Computed properties of LiSeAsS (Pm)

The starting structure is a guess, made by putting other elements into another crystal's structure, and relaxing or resizing it with learned potentials.

How was it computed?
GPAW relaxed the cell in PBEsol, with GPAW's PBE PAW data sets, plane waves to 400 eV, Gaussian smearing of 0.02 eV. That geometry also served for the hybrid HSE06 (VASP). A copy was also relaxed with the machine-learned potential PET-MAD-S 1.6.

Computing times, on virtual CPUs of a shared AMD EPYC server
Method | k-points | One run
PBEsol (GPAW) | 7×7×5 | 30 s on 2 CPUs
revPBE0 (VASP) | 4×4×3 | not given
HSE06 (VASP) | 4×4×3 | not given
RPA@r2SCAN (VASP) | n/a | not given
PET-MAD-S 1.6 | n/a | under 1 s on 1 CPU
One run is the wall time to compute the 4-atom cell from scratch, at fixed geometry with those k-points, plus any analysis of its bands, orbitals and charges, which differs between methods. The RPA's time for a cell covers about twenty starts of its program, on the primitive cell and several k-meshes, which count as one run.

The formation energy's elemental references include the S8 molecule. Optical values are for the mean permittivity over polarisations, from direct transitions, broadened by 0.1 eV or more, and lack excitons, local fields and phonons. They have a k-mesh of their own (14×14×10), which can leave them a few per cent off. For HSE06 they come from the transitions of PBEsol, all moved by the difference between the direct gaps, which can jump by a few tenths of an eV where that gap changes its k-point or its bands. The onset of absorption is not the band gap. In tests on known crystals, it was typically 23% too low in PBEsol and 8% too low in r2SCAN, but 9% too high with the hybrid HSE06.

Where are the atoms?
The crystal is monoclinic (Pm). Its primitive cell in POSCAR format:
LiSeAsS
1.0
3.8187 0 0.0661
0 3.729 0
-0.3982 0 5.5329
Li S As Se
1 1 1 1
Direct
0.9796 0 0.0019
0.4727 0.5 0.0272
0.5247 0.5 0.4241
0.9654 0 0.5146

What does the calculation predict?
Property | PBEsol | HSE06 | PET-MAD-S 1.6
Band gap (eV) | 0.31 | 0.48 | n/a
Formation energy (eV/atom) | −0.623 | n/a | −0.691
Volume per atom (Å³) | 19.72 | n/a | 20.89
Onset of strong absorption (10 per μm), in eV | 0.70 | 0.65 | n/a
Reflectance at 589 nm (%) | 45.1 | 56.3 | n/a
Refractive index at 589 nm | 2.26 | 2.39 | n/a

In PBEsol the gap is indirect; the valence edge is mainly Se p and As s. With 10×10×7 k-points in place of 7×7×5, PBEsol gives a reflectance at 589 nm of 49.5%. The hybrid revPBE0 in the program VASP disagrees on the refractive index at 589 nm, giving 4.34. r2SCAN in the program VASP has no result, as its relaxation didn't settle in 14 steps. OFR2 in the program VASP has no result, as its relaxation didn't settle in 14 steps.

What is known of its stability?
At 0 K, PBEsol finds no imaginary vibration at the zone centre. The RPA's numerical error is about 5 meV per atom in a crystal with a clear gap and 15 in one without, or at times three times that, so it doesn't resolve smaller differences. In RPA@r2SCAN (VASP), at the PBEsol geometry and so with some strain energy, this crystal's formation energy from the elements is −0.716 eV/atom.